Relaxed structures: Fmmm Cs2P3(111) on P-6m2 InSe(0001)

2 cells of Cs2P3(111) on 8 of InSe(0001), with [1-10] along [1-100]; the film is strained by +2.0% and −2.5% in the plane and +0.3% along its normal. The learned potential PET-MAD placed the film on the substrate, for up to three pairs of terminations. DFT then relaxed up to 6 Å on each side of the interface, with the rest of the substrate held and the rest of the film rigid, and the same atoms of each slab alone.

The interface (32 Cs, 64 In, 48 P and 64 Se atoms), relaxed in r2SCAN+rVV10:
208
Lattice="0 6.9732 0 -16.1039 0 0 0 0 71.68" pbc="T T F"
Se -16.099 0.007 7.72
Se -12.073 0.007 7.72
Se -8.047 0.007 7.72
Se -4.021 0.007 7.72
Se -14.086 3.493 7.72
Se -10.06 3.493 7.72
Se -6.034 3.493 7.72
Se -2.008 3.493 7.72
In -16.099 2.331 8.991
In -12.073 2.331 8.991
In -8.047 2.331 8.991
In -4.021 2.331 8.991
In -14.086 5.817 8.991
In -10.06 5.817 8.991
In -6.034 5.817 8.991
In -2.008 5.817 8.991
In -12.078 2.324 11.781
In -8.052 2.324 11.781
In -4.026 2.324 11.781
In 0 2.324 11.781
In -14.091 5.811 11.781
In -10.065 5.811 11.781
In -6.039 5.811 11.781
In -2.013 5.811 11.781
Se -12.078 0 13.048
Se -8.052 0 13.048
Se -4.026 0 13.048
Se 0 0 13.048
Se -14.091 3.487 13.048
Se -10.065 3.487 13.048
Se -6.039 3.487 13.048
Se -2.013 3.487 13.048
Se -14.091 1.162 16.17
Se -10.065 1.162 16.17
Se -6.039 1.162 16.17
Se -2.013 1.162 16.17
Se -12.078 4.649 16.17
Se -8.052 4.649 16.17
Se -4.026 4.649 16.17
Se 0 4.649 16.17
In -12.078 0 17.438
In -8.052 0 17.438
In -4.026 0 17.438
In 0 0 17.438
In -14.091 3.487 17.438
In -10.065 3.487 17.438
In -6.039 3.487 17.438
In -2.013 3.487 17.438
In -12.078 0 20.226
In -8.052 0 20.226
In -4.026 0 20.226
In 0 0 20.226
In -14.091 3.487 20.226
In -10.065 3.487 20.226
In -6.039 3.487 20.226
In -2.013 3.487 20.226
Se -14.091 1.162 21.494
Se -10.065 1.162 21.494
Se -6.039 1.162 21.494
Se -2.013 1.162 21.494
Se -12.078 4.649 21.494
Se -8.052 4.649 21.494
Se -4.026 4.649 21.494
Se 0 4.649 21.494
Se -12.078 0 24.616
Se -8.052 0 24.616
Se -4.026 0 24.616
Se 0 0 24.616
Se -14.091 3.487 24.616
Se -10.065 3.487 24.616
Se -6.039 3.487 24.616
Se -2.013 3.487 24.616
In -12.078 2.324 25.883
In -8.052 2.324 25.883
In -4.026 2.324 25.883
In 0 2.324 25.883
In -14.091 5.811 25.883
In -10.065 5.811 25.883
In -6.039 5.811 25.883
In -2.013 5.811 25.883
In -12.078 2.324 28.671
In -8.052 2.324 28.671
In -4.026 2.324 28.671
In 0 2.324 28.671
In -14.091 5.811 28.671
In -10.065 5.811 28.671
In -6.039 5.811 28.671
In -2.013 5.811 28.671
Se -12.078 0 29.939
Se -8.052 0 29.939
Se -4.026 0 29.939
Se 0 0 29.939
Se -14.091 3.487 29.939
Se -10.065 3.487 29.939
Se -6.039 3.487 29.939
Se -2.013 3.487 29.939
Se -14.091 1.162 33.061
Se -10.065 1.162 33.061
Se -6.039 1.162 33.061
Se -2.013 1.162 33.061
Se -12.078 4.649 33.061
Se -8.052 4.649 33.061
Se -4.026 4.649 33.061
Se 0 4.649 33.061
In -16.101 0.002 34.336
In -12.08 0.001 34.319
In -8.054 0.003 34.321
In -14.087 3.484 34.308
In -10.062 3.486 34.34
In -6.041 3.492 34.327
In -2.016 3.492 34.317
In -4.026 6.971 34.314
In -12.077 0.005 37.102
In -14.1 3.438 37.083
In -10.04 3.481 37.147
In -6.04 3.537 37.12
In -2.027 3.455 37.096
In -16.078 6.938 37.139
In -8.087 6.934 37.101
In -4.021 6.941 37.095
Se -6.046 1.167 38.315
Se -14.081 1.143 38.426
Se -10.074 1.146 38.404
Se -2.011 1.125 38.37
Se -16.098 4.591 38.38
Se -12.097 4.636 38.379
Se -4.012 4.638 38.428
Se -8.048 4.649 38.463
Cs -14.077 3.675 41.6
Cs -10.08 5.829 41.555
P -8.841 2.453 41.666
Cs -2.129 2.547 41.692
P -0.858 6.104 41.681
Cs -6.025 0.059 41.774
P -15.405 0.353 42.509
P -10.797 2.404 42.543
P -7.309 3.668 42.557
P -2.767 6.034 42.638
P -15.856 1.669 44.156
P -11.306 3.703 44.191
P -7.818 5.005 44.17
P -3.234 0.34 44.309
Cs -12.626 0.208 44.914
Cs -4.551 3.765 44.986
P -9.777 4.971 45.047
P -1.677 1.6 45.118
Cs -8.514 1.608 45.168
Cs -0.41 5.21 45.151
Cs -15.417 2.055 47.817
Cs -7.365 5.542 47.817
P -6.106 2.163 47.937
P -14.158 5.65 47.937
Cs -11.275 3.477 48.028
Cs -3.223 6.963 48.028
P -4.574 3.451 48.711
P -12.626 6.938 48.711
P -8.044 2.132 48.835
P -16.096 5.618 48.835
P -13.07 1.242 50.38
P -5.018 4.728 50.38
P -8.493 3.408 50.506
P -0.442 6.894 50.506
Cs -1.786 3.369 51.185
Cs -9.838 6.856 51.185
P -15.008 1.199 51.292
P -6.956 4.685 51.292
Cs -5.697 1.321 51.396
Cs -13.749 4.808 51.396
Cs -12.63 1.725 54.062
Cs -4.578 5.212 54.062
P -3.318 1.833 54.182
P -11.37 5.32 54.182
Cs -8.488 3.146 54.273
Cs -0.436 6.633 54.273
P -1.786 3.121 54.956
P -9.838 6.608 54.956
P -5.257 1.802 55.08
P -13.309 5.288 55.08
P -10.283 0.912 56.624
P -2.231 4.398 56.624
P -5.707 3.078 56.751
P -13.758 6.564 56.751
Cs -15.102 3.039 57.43
Cs -7.051 6.526 57.43
P -12.221 0.869 57.536
P -4.169 4.355 57.536
Cs -2.91 0.991 57.64
Cs -10.962 4.478 57.64
Cs -9.823 1.33 60.282
Cs -1.771 4.817 60.282
P -0.545 1.462 60.392
P -8.597 4.948 60.392
Cs -5.733 2.738 60.471
Cs -13.785 6.225 60.471
P -15.109 2.692 61.249
P -7.057 6.179 61.249
P -2.475 1.385 61.329
P -10.527 4.871 61.329
P -7.543 0.488 62.907
P -2.971 2.736 62.926
P -15.595 3.974 62.907
P -11.023 6.223 62.926
Cs -12.296 2.752 63.6
Cs -4.244 6.238 63.6
P -9.474 0.425 63.814
P -1.422 3.912 63.814
Cs -0.183 0.537 63.885
Cs -8.235 4.023 63.885

The strained slab of Fmmm Cs2P3(111) alone (32 Cs and 48 P atoms), relaxed in r2SCAN+rVV10:
80
Lattice="0 6.9732 0 -16.1039 0 0 0 0 35.84" pbc="T T F"
Cs -2.014 2.419 6.834
P -8.87 2.563 6.827
Cs -10.076 5.906 6.837
P -0.816 6.048 6.83
Cs -6.019 0.237 7.051
Cs -14.069 3.721 7.055
P -15.363 0.266 7.72
P -7.314 3.758 7.714
P -10.799 2.475 7.771
P -2.747 5.963 7.769
P -7.787 5.083 9.348
P -3.232 0.303 9.413
P -15.838 1.595 9.35
P -11.282 3.783 9.419
Cs -12.591 0.262 10.18
Cs -4.54 3.753 10.178
P -1.69 1.562 10.256
Cs -8.496 1.69 10.348
P -9.741 5.048 10.257
Cs -0.453 5.176 10.352
Cs -15.413 2.031 13.01
Cs -7.361 5.518 13.01
P -6.102 2.139 13.13
P -14.154 5.625 13.13
Cs -11.271 3.452 13.221
Cs -3.219 6.939 13.221
P -4.57 3.427 13.904
P -12.622 6.914 13.904
P -8.041 2.107 14.028
P -16.093 5.594 14.028
P -13.066 1.218 15.573
P -5.014 4.704 15.573
P -8.49 3.383 15.699
P -0.438 6.87 15.699
Cs -1.782 3.345 16.378
Cs -9.834 6.832 16.378
P -15.004 1.174 16.485
P -6.952 4.661 16.485
Cs -5.693 1.297 16.589
Cs -13.745 4.784 16.589
Cs -12.626 1.701 19.255
Cs -4.574 5.188 19.255
P -3.314 1.809 19.375
P -11.366 5.295 19.375
Cs -8.484 3.122 19.466
Cs -0.432 6.609 19.466
P -1.783 3.097 20.149
P -9.835 6.583 20.149
P -5.254 1.777 20.273
P -13.306 5.264 20.273
P -10.279 0.887 21.818
P -2.228 4.374 21.818
P -5.703 3.053 21.944
P -13.755 6.54 21.944
Cs -15.099 3.015 22.623
Cs -7.047 6.501 22.623
P -12.217 0.844 22.729
P -4.165 4.331 22.729
Cs -2.906 0.967 22.833
Cs -10.958 4.454 22.833
Cs -9.819 1.306 25.475
Cs -1.767 4.793 25.475
P -0.541 1.437 25.586
P -8.593 4.924 25.586
Cs -5.729 2.714 25.664
Cs -13.781 6.2 25.664
P -15.105 2.668 26.443
P -7.053 6.155 26.443
P -2.471 1.361 26.522
P -10.523 4.847 26.522
P -7.539 0.463 28.1
P -2.967 2.712 28.119
P -15.591 3.95 28.1
P -11.019 6.198 28.119
Cs -12.292 2.727 28.793
Cs -4.24 6.214 28.793
P -9.47 0.401 29.007
P -1.418 3.887 29.007
Cs -0.179 0.512 29.078
Cs -8.232 3.999 29.078
